Relaxed structures from a DFT study of interstitial H in amorphous InGaZnO4 (cooled at 3 K/ps)

They can include metastable forms and reference structures, such as a clean host or a free molecule. Learned potentials proposed many of the starting structures, and made any amorphous part.

A periodic cell (Ga24HIn24O96Zn24, charge +1), relaxed in r2SCAN:
169
Lattice="12.854 0 0 0 12.854 0 0 0 12.854" pbc="T T T"
O 0.253 7.847 0.102
In 6.051 11.84 0.357
O 12.513 2.345 0.555
O 5.124 2.799 0.678
Zn 1.34 6.175 0.838
O 10.574 9.918 0.848
In 11.758 11.585 0.815
O 1.768 12.796 0.753
Ga 11.938 4.078 0.878
O 7.894 10.866 0.883
Ga 1.776 8.867 1.012
O 9.999 12.784 1.037
O 10.315 7.134 1.09
In 3.653 0.952 1.242
O 7.395 6.887 1.208
Ga 11.685 8.477 1.164
In 5.51 6.021 1.264
O 0.372 10.117 1.299
O 7.916 2.637 1.45
O 2.47 2.713 1.46
Zn 9.777 1.798 1.591
Zn 8.599 4.541 1.672
O 3.466 5.284 1.729
In 7.104 8.927 1.652
O 2.931 10.16 1.773
O 10.442 3.668 1.888
O 0.177 5.104 1.898
O 5.554 0.387 1.982
In 0.796 1.612 2.135
O 4.906 7.895 2.105
O 1.779 7.476 2.3
O 5.806 10.482 2.406
Zn 9.038 10.998 2.498
O 12.537 12.623 2.507
In 6.026 2.62 2.622
In 1.46 11.378 2.658
O 6.143 4.76 2.789
Ga 4.313 9.529 2.759
Zn 3.438 6.826 3.022
O 2.413 0.352 3.106
Zn 2.948 3.952 3.139
O 11.869 8.231 3.076
O 8.687 8.998 3.056
In 10.02 7.03 3.235
O 10.321 1.307 3.448
O 8.693 5.442 3.414
Zn 6.122 12.119 3.519
O 4.193 2.548 3.693
In 0.36 6.305 3.675
O 0.019 2.555 3.825
O 8.003 12.153 3.834
Ga 11.393 12.737 3.946
In 11.061 3.606 3.955
O 10.546 11.032 3.982
Ga 6.998 5.732 4.108
O 11.368 5.62 4.269
Ga 3.552 0.995 4.386
O 6.843 2.075 4.428
O 0.547 10.417 4.396
O 3.715 9.451 4.506
Ga 11.585 9.475 4.495
O 1.792 4.662 4.606
O 6.729 7.514 4.604
In 8.668 1.338 4.674
O 3.975 6.337 4.738
O 4.597 12.367 4.745
Zn 8.296 8.57 4.934
Zn 1.877 9.115 5.144
O 10.207 7.984 5.214
O 1.221 7.36 5.252
Zn 1.13 2.861 5.384
Zn 8.908 11.351 5.354
O 12.177 0.191 5.569
O 9.965 2.945 5.596
O 6.674 4.939 5.733
In 4.924 7.977 5.68
O 2.447 1.436 5.78
Zn 6.307 3.058 5.944
Ga 2.462 6.05 5.862
Ga 4.019 11.176 6.02
O 9.25 0.142 6.239
O 11.728 9.891 6.36
In 0.299 11.446 6.393
Zn 11.225 1.561 6.536
O 8.572 9.814 6.491
O 5.284 9.955 6.513
O 2.283 10.609 6.582
Zn 10.539 6.708 6.661
O 0.08 2.634 7.118
O 3.451 7.262 7.127
O 4.918 2.619 7.15
Ga 3.521 1.501 7.265
Ga 6.929 5.821 7.296
O 11.296 5.119 7.426
O 1.506 5.416 7.387
O 7.617 2.738 7.548
O 6.288 7.598 7.455
Ga 10.254 9.675 7.457
O 3.971 12.524 7.487
In 9.534 3.875 7.588
Zn 8.368 0.886 7.741
O 8.713 5.854 7.659
Ga 0.05 4.383 7.822
In 6.853 9.754 7.771
O 10.196 1.922 8.094
O 10.245 8.026 8.277
O 6.967 11.901 8.255
Zn 1.755 7.004 8.534
O 10.196 11.152 8.532
O 0.558 12.026 8.473
O 2.567 2.294 8.578
O 5.84 5.092 8.638
In 4.703 6.932 8.793
In 2.345 10.807 8.786
Ga 5.27 12.265 8.834
In 6 2.945 8.912
In 0.729 1.466 8.968
O 1.896 8.818 9.163
Zn 8.728 7.085 9.285
Zn 2.69 4.028 9.509
O 0.572 3.923 9.614
O 4.295 10.882 9.59
Zn 8.519 11.406 9.559
O 8.528 0.747 9.72
O 5.2 1.053 9.668
O 3.099 5.928 9.714
O 7.611 9.602 9.671
O 9.823 3.828 9.839
Ga 10.09 1.982 9.945
O 11.822 1.063 10.007
Zn 11.289 7.826 9.956
In 11.652 11.559 9.981
O 0.166 6.825 10.072
H 7.745 0.853 10.286
O 7.1 6.951 10.303
O 4.793 8.246 10.451
O 11.97 9.562 10.525
O 2.027 0.593 10.565
O 6.835 3.434 10.747
Ga 3.759 1.238 10.837
Ga 0.353 5.21 10.941
Zn 6.427 5.292 10.876
O 9.908 6.758 10.918
O 3.609 3.06 10.998
In 0.936 8.708 11.03
Ga 6.632 8.68 10.983
Ga 3.952 9.808 11.215
O 2.17 10.646 11.16
O 9.681 11.545 11.211
Ga 10.006 4.911 11.261
Zn 3.464 6.722 11.485
O 9.971 1.732 11.839
Zn 11.986 1.353 11.934
Ga 1.623 12.243 11.899
O 12.559 12.225 11.86
O 11.729 4.712 11.992
O 1.84 5.29 12.076
O 5.568 10.06 12.117
O 7.32 0.398 12.163
O 4.925 5.577 12.17
O 4.299 0.132 12.263
Ga 9.134 0.112 12.264
O 2.785 8.406 12.265
O 8.037 8.58 12.279
Zn 9.17 10.094 12.389
In 6.875 2.407 12.482
O 8.703 5.051 12.584
In 3.439 3.976 12.846
Ga 8.853 6.951 12.761

A periodic cell (Ga24HIn24O96Zn24, charge +1), relaxed in HSE06:
169
Lattice="12.854 0 0 0 12.854 0 0 0 12.854" pbc="T T T"
In 3.429 3.98 0.02
O 0.229 7.878 0.103
In 6.055 11.843 0.331
O 12.528 2.334 0.556
O 5.12 2.792 0.689
O 1.781 12.784 0.75
Zn 1.248 6.207 0.803
In 11.766 11.6 0.818
Ga 11.935 4.053 0.877
O 10.58 9.948 0.859
O 7.873 10.865 0.893
Ga 1.77 8.869 1.019
O 10.005 12.79 1.01
O 10.301 7.17 1.101
In 3.655 0.948 1.237
O 7.367 6.923 1.183
Ga 11.673 8.502 1.179
In 5.509 6.024 1.277
O 0.375 10.132 1.301
O 7.905 2.633 1.428
O 2.474 2.693 1.465
Zn 9.759 1.784 1.603
Zn 8.603 4.532 1.673
In 7.11 8.934 1.665
O 3.506 5.25 1.757
O 2.914 10.14 1.812
O 10.445 3.647 1.895
O 0.161 5.094 1.89
O 5.547 0.361 1.955
In 0.802 1.609 2.137
O 4.879 7.873 2.112
O 1.762 7.453 2.281
O 5.801 10.445 2.412
Zn 9.027 10.996 2.512
O 12.539 12.627 2.507
In 6.034 2.626 2.618
In 1.457 11.382 2.654
O 6.182 4.761 2.777
Ga 4.309 9.504 2.771
Zn 3.421 6.806 3.018
O 2.403 0.347 3.103
O 11.862 8.248 3.081
O 8.68 9.007 3.064
Zn 2.974 3.935 3.154
In 10.041 7.031 3.242
O 8.698 5.474 3.397
O 10.311 1.287 3.453
Zn 6.114 12.095 3.495
O 4.213 2.515 3.678
In 0.377 6.274 3.672
O 0.015 2.547 3.823
O 7.992 12.155 3.841
In 11.069 3.603 3.949
Ga 11.4 12.736 3.949
O 10.549 11.039 3.992
Ga 7.01 5.737 4.11
O 11.383 5.609 4.233
Ga 3.554 0.975 4.376
O 6.876 2.113 4.414
O 0.549 10.426 4.398
O 3.721 9.417 4.515
Ga 11.585 9.485 4.493
O 1.794 4.657 4.601
O 6.721 7.509 4.616
In 8.671 1.334 4.675
O 3.963 6.333 4.746
O 4.584 12.341 4.727
Zn 8.296 8.56 4.935
Zn 1.879 9.117 5.13
O 1.223 7.354 5.228
O 10.201 7.969 5.215
Zn 1.136 2.856 5.38
Zn 8.906 11.36 5.359
O 12.173 0.178 5.577
O 9.978 2.949 5.585
O 6.693 4.95 5.737
In 4.918 7.963 5.684
O 2.48 1.459 5.773
Zn 6.317 3.07 5.943
Ga 2.455 6.055 5.863
Ga 4.029 11.182 6.035
O 9.233 0.154 6.238
O 11.726 9.89 6.355
In 0.296 11.438 6.39
Zn 11.241 1.585 6.526
O 8.571 9.818 6.493
O 5.277 9.945 6.519
O 2.284 10.629 6.585
Zn 10.525 6.714 6.691
O 0.096 2.631 7.127
O 3.451 7.258 7.132
O 4.935 2.636 7.162
Ga 3.54 1.519 7.264
Ga 6.926 5.823 7.306
O 11.297 5.105 7.416
O 1.489 5.425 7.375
O 6.277 7.592 7.461
Ga 10.253 9.674 7.454
O 4.005 12.549 7.46
O 7.629 2.754 7.557
In 9.541 3.882 7.591
Zn 8.394 0.912 7.747
O 8.708 5.848 7.676
Ga 0.053 4.379 7.824
In 6.847 9.755 7.761
O 10.21 1.944 8.09
O 10.249 8.033 8.28
O 6.952 11.882 8.282
Zn 1.754 6.995 8.546
O 10.207 11.141 8.537
O 0.565 12.015 8.463
O 2.568 2.282 8.581
O 5.838 5.096 8.647
In 4.694 6.932 8.79
In 2.326 10.786 8.778
Ga 5.259 12.274 8.835
In 6.02 2.949 8.91
In 0.746 1.437 8.958
O 1.887 8.817 9.169
Zn 8.724 7.083 9.302
Zn 2.68 4.018 9.539
O 0.575 3.941 9.614
O 7.606 9.577 9.646
O 4.261 10.898 9.571
Zn 8.517 11.387 9.552
O 8.548 0.751 9.716
O 5.183 1.067 9.658
O 3.104 5.928 9.716
O 9.827 3.833 9.85
Ga 10.113 1.992 9.937
O 11.841 1.056 9.988
Zn 11.295 7.835 9.959
In 11.646 11.557 9.985
O 0.171 6.833 10.093
H 7.77 0.862 10.278
O 7.098 6.942 10.326
O 4.793 8.25 10.441
O 11.989 9.573 10.512
O 2.022 0.592 10.571
Ga 3.749 1.247 10.836
O 6.802 3.426 10.763
Ga 0.354 5.214 10.945
Zn 6.391 5.289 10.88
O 9.917 6.761 10.915
O 3.572 3.057 11.036
In 0.939 8.718 11.031
Ga 6.636 8.677 10.975
Ga 3.95 9.812 11.191
O 2.171 10.644 11.16
O 9.673 11.543 11.204
Ga 10.012 4.922 11.268
Zn 3.458 6.721 11.493
O 9.999 1.727 11.816
Zn 11.997 1.347 11.925
Ga 1.623 12.238 11.897
O 12.558 12.222 11.86
O 11.734 4.708 11.997
O 1.834 5.296 12.087
O 5.563 10.083 12.083
Ga 9.147 0.124 12.239
O 7.332 0.401 12.152
O 4.91 5.577 12.195
O 4.309 0.155 12.259
O 2.765 8.409 12.264
O 8.048 8.592 12.26
Zn 9.166 10.111 12.412
In 6.84 2.384 12.481
O 8.728 5.077 12.6
Ga 8.848 6.969 12.767

A periodic cell (Ga24HIn24O96Zn24, charge +1), relaxed in r2SCAN:
169
Lattice="12.854 0 0 0 12.854 0 0 0 12.854" pbc="T T T"
In 3.377 3.945 0.029
O 0.197 7.924 0.068
In 6.05 11.855 0.288
O 12.556 2.402 0.481
O 5.177 2.814 0.648
O 1.734 0.009 0.734
O 10.379 0.243 0.773
Ga 11.94 4.104 0.849
Zn 1.284 6.258 0.77
O 10.608 9.947 0.849
O 8.146 11.482 0.761
In 11.832 11.583 0.853
Ga 1.784 8.942 0.972
O 10.165 7.131 1.057
Ga 11.564 8.394 1.108
In 3.645 0.927 1.205
In 5.456 5.856 1.229
O 7.389 6.599 1.204
O 0.456 10.197 1.316
O 7.949 2.64 1.431
O 2.539 2.706 1.583
Zn 9.755 1.839 1.67
Zn 8.619 4.602 1.659
O 2.998 10.228 1.71
O 3.437 5.269 1.759
O 10.47 3.698 1.906
O 0.175 5.156 1.854
In 7.045 8.56 1.912
O 5.532 0.375 1.973
O 4.937 7.868 1.995
In 0.783 1.635 2.097
O 1.791 7.531 2.22
O 5.937 10.425 2.247
Zn 8.936 10.977 2.501
In 6.073 2.554 2.567
O 12.568 12.648 2.563
Ga 4.372 9.546 2.657
In 1.515 11.415 2.683
O 6.083 4.702 2.828
Zn 3.426 6.876 2.961
O 11.851 8.227 3.019
O 8.693 9.058 3.039
O 2.476 0.389 3.102
Zn 3.032 3.971 3.214
In 10.057 6.956 3.233
O 10.245 1.304 3.499
O 8.676 5.416 3.483
Zn 6.096 12.065 3.47
In 0.378 6.325 3.624
O 0.055 2.539 3.836
O 7.951 12.18 3.797
O 4.33 2.626 3.942
O 10.532 11.042 3.909
In 11.109 3.593 3.95
Ga 11.36 12.757 3.957
Ga 6.958 5.714 4.1
O 11.408 5.603 4.222
Ga 3.586 0.999 4.419
O 6.939 2.279 4.409
O 6.734 7.587 4.353
O 3.777 9.398 4.397
Ga 11.584 9.499 4.437
O 0.564 10.415 4.379
O 1.806 4.649 4.627
O 3.945 6.351 4.664
O 4.609 12.339 4.723
In 8.662 1.452 4.86
Zn 8.32 8.537 4.935
Zn 1.947 9.135 5.097
O 1.215 7.401 5.175
O 10.209 7.986 5.171
Zn 8.825 11.298 5.237
Zn 1.183 2.843 5.398
O 12.171 0.214 5.57
O 10.075 2.971 5.644
Zn 5.758 3.256 5.572
In 4.982 7.926 5.622
O 6.312 5.119 5.705
O 2.518 1.43 5.843
Ga 2.443 6.101 5.815
Ga 4.071 11.177 6.047
O 9.25 0.031 6.178
O 11.68 9.989 6.303
O 5.351 9.944 6.428
In 0.33 11.472 6.351
O 8.543 9.819 6.472
O 2.312 10.622 6.549
Zn 11.33 1.633 6.562
Zn 10.439 6.83 6.766
O 3.403 7.343 7.032
O 5.158 2.382 7.145
O 0.107 2.682 7.139
Ga 3.615 1.462 7.341
O 1.493 5.49 7.344
O 11.335 5.221 7.405
Ga 6.998 5.426 7.392
O 6.271 7.534 7.414
Ga 10.233 9.794 7.412
O 7.638 3.573 7.478
O 4.048 12.469 7.508
In 9.658 3.965 7.6
O 8.707 6.064 7.729
Ga 0.076 4.445 7.8
In 6.829 9.562 7.777
Zn 8.925 0.161 7.993
O 10.14 1.846 8.063
O 10.27 8.186 8.267
O 0.501 12.023 8.444
Zn 1.693 7.041 8.52
O 10.04 11.292 8.53
O 2.601 2.336 8.555
O 6.994 11.581 8.56
In 4.627 6.939 8.672
In 6.374 2.667 8.845
O 5.763 5.155 8.783
In 2.28 10.842 8.784
Ga 5.281 12.155 8.917
In 0.722 1.599 9.085
O 1.895 8.836 9.163
O 8.082 1.209 9.425
Zn 8.598 7.206 9.37
Zn 2.78 4.033 9.517
O 5.152 0.987 9.628
O 0.589 3.938 9.584
O 4.235 10.776 9.554
O 3.04 5.946 9.662
O 7.686 9.14 9.687
O 9.974 3.887 9.777
Zn 8.45 10.951 9.781
Ga 9.992 2.034 9.905
Zn 11.275 7.862 9.909
O 0.148 6.852 10.049
In 11.628 11.65 9.977
O 11.761 1.101 10.051
H 7.662 0.785 10.207
O 4.821 8.152 10.441
O 11.931 9.632 10.432
O 2.04 0.535 10.482
O 6.769 3.444 10.706
Ga 3.758 1.217 10.823
Zn 6.211 5.253 10.769
Ga 0.373 5.229 10.907
O 9.912 6.82 10.891
O 7.285 6.829 10.97
In 0.88 8.77 11.004
O 3.453 2.997 11.071
Ga 10.062 4.964 11.221
Ga 6.565 8.597 11.17
Ga 3.908 9.757 11.166
O 2.128 10.656 11.163
O 9.589 11.534 11.197
Zn 3.411 6.708 11.443
O 9.666 1.704 11.69
O 12.543 12.217 11.849
Ga 1.584 12.272 11.88
O 7.195 0.433 11.96
O 11.763 4.78 11.976
O 5.554 10.095 12.012
Zn 11.649 1.287 12.088
O 1.831 5.319 12.064
O 4.245 0.077 12.243
O 4.796 5.518 12.152
O 2.763 8.42 12.222
Ga 8.964 0.009 12.403
In 7 2.463 12.421
Zn 9.137 10.099 12.518
O 8.809 4.944 12.558
Ga 8.633 6.873 12.588
O 7.875 8.705 12.626

A periodic cell (Ga24HIn24O96Zn24, charge +1), relaxed in HSE06:
169
Lattice="12.854 0 0 0 12.854 0 0 0 12.854" pbc="T T T"
In 3.368 3.952 0.02
O 0.176 7.93 0.067
In 6.036 11.871 0.267
O 12.508 2.375 0.495
O 5.153 2.83 0.682
Zn 1.22 6.264 0.745
O 8.117 11.493 0.747
O 1.736 12.842 0.729
O 10.35 0.213 0.778
Ga 11.923 4.084 0.845
O 10.611 9.962 0.848
In 11.832 11.585 0.83
Ga 1.773 8.923 0.983
O 10.154 7.158 1.082
Ga 11.555 8.411 1.123
In 3.641 0.953 1.236
In 5.45 5.856 1.242
O 7.367 6.617 1.206
O 0.446 10.19 1.3
O 7.923 2.632 1.442
O 2.473 2.694 1.493
Zn 9.758 1.836 1.644
Zn 8.606 4.596 1.666
O 2.973 10.19 1.741
O 0.151 5.146 1.839
O 3.454 5.243 1.762
O 5.534 0.355 1.935
O 10.459 3.689 1.914
In 7.036 8.561 1.925
O 4.93 7.853 2.006
In 0.768 1.613 2.079
O 1.781 7.496 2.209
O 5.92 10.402 2.247
Zn 8.913 11.002 2.489
O 12.559 12.632 2.542
In 6.058 2.59 2.615
Ga 4.365 9.527 2.666
In 1.5 11.404 2.659
O 6.113 4.719 2.834
Zn 3.421 6.847 2.961
O 11.842 8.235 3.027
O 8.66 9.105 3.043
O 2.431 0.359 3.097
Zn 3.012 3.93 3.176
In 10.096 6.929 3.244
Zn 6.088 12.054 3.436
O 10.265 1.283 3.475
O 8.678 5.447 3.474
In 0.407 6.268 3.628
O 4.251 2.509 3.705
O 0.053 2.529 3.82
O 7.946 12.194 3.806
In 11.108 3.571 3.946
O 10.534 11.046 3.918
Ga 11.383 12.745 3.949
Ga 6.965 5.747 4.1
O 11.432 5.572 4.204
Ga 3.58 0.965 4.386
O 6.936 2.245 4.448
O 6.719 7.607 4.359
O 3.781 9.372 4.403
Ga 11.586 9.504 4.425
O 0.562 10.417 4.377
O 1.807 4.655 4.598
O 3.952 6.354 4.678
O 4.592 12.305 4.694
In 8.669 1.374 4.778
Zn 8.325 8.538 4.917
Zn 1.946 9.134 5.073
O 1.227 7.388 5.151
O 10.194 7.957 5.168
Zn 8.858 11.293 5.229
Zn 1.192 2.837 5.378
O 12.171 0.198 5.573
O 10.042 2.95 5.614
In 4.972 7.93 5.624
O 6.418 5.176 5.74
O 2.579 1.484 5.82
Ga 2.45 6.101 5.81
Zn 6.248 3.254 5.894
Ga 4.08 11.188 6.058
O 9.24 0.034 6.174
O 11.672 9.981 6.29
In 0.321 11.454 6.349
Zn 11.318 1.64 6.543
O 8.546 9.818 6.472
O 5.333 9.933 6.452
O 2.314 10.644 6.549
Zn 10.433 6.834 6.79
O 3.413 7.333 7.04
O 0.107 2.679 7.125
O 5.199 2.419 7.237
Ga 3.653 1.498 7.323
O 1.477 5.491 7.323
O 11.318 5.191 7.382
Ga 6.995 5.563 7.444
O 6.271 7.546 7.424
Ga 10.233 9.798 7.409
O 7.601 3.597 7.501
O 4.101 12.509 7.471
In 9.635 3.961 7.592
Ga 0.068 4.439 7.778
O 8.728 6.068 7.789
In 6.835 9.576 7.766
Zn 8.932 0.175 7.988
O 10.13 1.871 8.056
O 10.288 8.201 8.271
O 0.495 11.958 8.439
O 2.607 2.335 8.538
Zn 1.682 7.018 8.53
O 10.047 11.296 8.528
O 6.98 11.575 8.565
In 4.61 6.965 8.688
O 5.784 5.223 8.824
In 2.256 10.795 8.769
In 6.389 2.662 8.934
Ga 5.27 12.162 8.908
In 0.738 1.635 9.089
O 1.898 8.813 9.18
O 8.08 1.213 9.428
Zn 8.612 7.234 9.414
Zn 2.794 4.031 9.513
O 4.202 10.791 9.525
O 0.586 3.942 9.565
O 5.151 0.971 9.662
O 3.041 5.947 9.662
O 7.673 9.141 9.677
O 9.952 3.896 9.781
Zn 8.447 10.949 9.772
Ga 10.016 2.047 9.896
Zn 11.287 7.872 9.918
O 11.787 1.098 10.004
In 11.644 11.643 9.959
O 0.148 6.847 10.057
H 7.682 0.79 10.217
O 4.82 8.169 10.443
O 11.955 9.638 10.429
O 2.022 0.571 10.498
Ga 3.748 1.224 10.835
O 6.771 3.453 10.766
Zn 6.216 5.272 10.803
Ga 0.369 5.22 10.9
O 9.925 6.832 10.906
O 7.293 6.85 10.997
In 0.883 8.771 11.012
O 3.478 3.011 11.063
Ga 3.899 9.77 11.148
Ga 10.058 4.978 11.224
Ga 6.563 8.612 11.176
O 2.127 10.665 11.153
O 9.58 11.518 11.191
Zn 3.402 6.709 11.449
O 9.714 1.662 11.661
O 12.537 12.221 11.832
O 7.202 0.446 11.949
Ga 1.584 12.278 11.873
O 11.762 4.757 11.966
O 5.54 10.125 11.985
Zn 11.662 1.267 12.059
O 1.821 5.319 12.059
O 4.789 5.532 12.172
O 2.741 8.425 12.216
O 4.237 0.116 12.266
Ga 8.965 0 12.384
In 6.917 2.431 12.467
Zn 9.126 10.106 12.539
O 8.83 4.975 12.576
Ga 8.626 6.888 12.613
O 7.857 8.717 12.636

A periodic cell (Ga24HIn24O96Zn24, charge +1), relaxed in r2SCAN:
169
Lattice="12.854 0 0 0 12.854 0 0 0 12.854" pbc="T T T"
Ga 8.798 7.106 0.043
O 0.24 7.851 0.137
H 8.091 9.95 0.277
O 12.608 2.429 0.476
In 5.957 11.706 0.462
O 5.087 2.732 0.649
O 10.574 9.796 0.681
O 1.781 12.848 0.731
Ga 11.932 4.112 0.85
In 11.661 11.535 0.801
Zn 1.415 6.158 0.892
Ga 1.735 8.877 1.025
O 7.726 10.503 1.014
O 7.236 7.152 1.105
O 9.818 12.578 1.054
In 3.666 0.991 1.23
O 10.288 7.086 1.181
Ga 11.661 8.419 1.215
O 7.859 2.636 1.31
In 5.425 6.131 1.258
Zn 9.679 1.728 1.425
O 0.332 10.134 1.356
O 2.492 2.767 1.496
Zn 8.599 4.495 1.543
O 3.403 5.35 1.735
O 2.906 10.209 1.713
O 10.415 3.638 1.788
O 0.168 5.121 1.895
O 5.529 0.349 2
In 0.805 1.679 2.094
O 4.812 7.938 2.228
O 1.749 7.515 2.349
In 6.963 8.806 2.325
Zn 9.047 11.066 2.412
O 12.511 12.706 2.403
In 6.049 2.648 2.564
O 5.716 10.513 2.595
In 1.456 11.479 2.574
O 6.072 4.807 2.714
Ga 4.179 9.589 2.821
O 2.416 0.413 3.095
Zn 3.378 6.839 3.116
O 11.829 8.27 3.141
Zn 2.979 3.966 3.152
O 8.634 5.461 3.248
O 8.794 9.067 3.25
O 10.252 1.376 3.351
In 10.037 6.997 3.359
Zn 6.107 12.193 3.609
O 4.239 2.576 3.693
In 0.378 6.247 3.719
O 12.845 2.526 3.817
O 10.596 11.16 3.849
O 8.002 12.179 3.791
Ga 11.41 0.03 3.867
In 11.008 3.552 3.872
Ga 6.981 5.726 4.028
O 11.385 5.544 4.238
Ga 11.725 9.714 4.307
Ga 3.553 1.04 4.388
O 6.887 2.155 4.374
O 6.668 7.586 4.389
O 0.617 10.524 4.353
O 1.801 4.668 4.616
O 3.64 9.462 4.564
In 8.678 1.368 4.716
O 3.991 6.322 4.801
O 4.569 12.408 4.802
Zn 8.269 8.49 5.087
Zn 1.819 9.134 5.206
O 1.244 7.351 5.27
Zn 8.923 11.373 5.292
Zn 1.112 2.865 5.371
O 9.971 7.677 5.356
O 12.161 0.233 5.527
O 9.993 2.956 5.599
O 6.75 4.957 5.662
In 4.902 7.995 5.712
O 2.459 1.48 5.785
Zn 6.336 3.064 5.942
Ga 2.479 6.052 5.919
Ga 3.977 11.204 6.062
O 11.678 9.904 6.192
O 9.222 0.142 6.254
In 0.252 11.49 6.395
Zn 11.246 1.601 6.537
O 8.562 9.868 6.467
O 5.253 9.968 6.517
O 2.228 10.637 6.607
Zn 10.458 6.581 6.772
O 0.109 2.656 7.119
O 4.981 2.563 7.157
O 3.49 7.271 7.204
Ga 3.53 1.518 7.279
Ga 6.972 5.793 7.254
O 1.531 5.429 7.426
O 6.356 7.593 7.36
Ga 10.253 9.667 7.373
O 7.667 2.712 7.538
O 3.918 12.525 7.537
O 11.303 5.104 7.602
In 9.55 3.833 7.689
O 8.712 5.8 7.767
In 6.846 9.812 7.753
Zn 8.461 0.846 7.873
Ga 0.086 4.387 7.853
O 10.29 1.936 8.133
O 10.232 8.05 8.239
O 6.92 11.92 8.237
O 5.863 5.046 8.531
O 10.236 11.127 8.469
O 0.498 12.034 8.468
O 2.575 2.317 8.586
Zn 1.856 7.053 8.563
In 4.841 6.88 8.843
In 2.312 10.864 8.813
In 6.082 2.925 8.925
Ga 5.257 12.292 8.876
In 0.713 1.546 9.011
O 1.703 8.898 9.141
Zn 8.685 7.144 9.309
Zn 2.727 4.043 9.52
Zn 8.526 11.507 9.535
O 0.59 3.9 9.644
O 7.623 9.622 9.626
O 4.252 10.915 9.63
O 5.169 1.083 9.691
O 3.155 5.93 9.716
Zn 11.394 7.657 9.734
O 8.617 0.666 9.832
In 11.65 11.624 9.921
Ga 10.024 1.885 10.017
O 9.732 3.739 9.956
O 11.829 1.068 10.059
O 0.244 6.803 10.078
O 7.018 6.965 10.302
O 4.782 8.267 10.431
O 2.014 0.526 10.514
O 11.772 9.492 10.596
Ga 3.717 1.224 10.836
O 6.764 3.429 10.813
O 9.98 6.764 10.772
O 3.509 3.029 11.042
Ga 0.361 5.189 10.97
Ga 6.685 8.74 11
Zn 6.626 5.293 11.122
In 0.864 8.715 11.059
Ga 9.969 4.979 11.239
Ga 3.93 9.789 11.208
O 2.12 10.616 11.19
O 9.788 11.448 11.161
Zn 3.475 6.739 11.472
Zn 10.043 9.566 11.64
Ga 1.601 12.235 11.902
O 12.547 12.179 11.875
Zn 11.993 1.321 11.979
O 9.988 1.617 12.009
O 11.692 4.778 11.986
O 8.35 8.701 12.044
O 1.845 5.305 12.089
O 5.561 10.02 12.105
Ga 9.086 12.827 12.141
O 4.926 5.583 12.191
O 4.287 0.125 12.262
O 7.282 0.168 12.34
O 2.758 8.396 12.273
In 6.759 2.15 12.375
O 8.586 5.242 12.515
In 3.447 3.992 12.852
